Relaxed surfaces of BiScY2O6 (R-3)

Miller indices refer to the conventional cell with roughly a = 5.7 Å, c = 29.2 Å. A slab's termination, or an adsorbate's site, needn't be the most stable one. Unless it was free, the lattice is the bulk crystal's, which may come from another functional.

A (0001) slab (2 Bi, 12 O, 2 Sc and 4 Y atoms), relaxed in r2SCAN with the first 6 atoms held:
20
Lattice="5.7486 0 0 -2.8743 4.9784 0 0 0 24.2774" pbc="T T F"
Bi 0.001 0.001 6.42
O 3.913 0.035 7.411
O 0.949 1.576 7.41
O 3.763 3.372 7.413
Sc 2.875 1.661 8.327
Y 0 3.32 8.659
O 2.137 0.198 9.69
O 4.51 1.75 9.689
O 1.976 3.03 9.689
Y 0 0.001 10.376
Y 2.873 1.659 11.405
O 0.737 1.461 12.093
O -1.976 3.607 12.094
O 1.239 4.887 12.092
Y -0.001 3.318 13.127
Sc 2.872 4.977 13.457
O 1.923 0.081 14.38
O 4.712 1.623 14.375
O 1.983 3.268 14.376
Bi 2.874 1.658 15.364
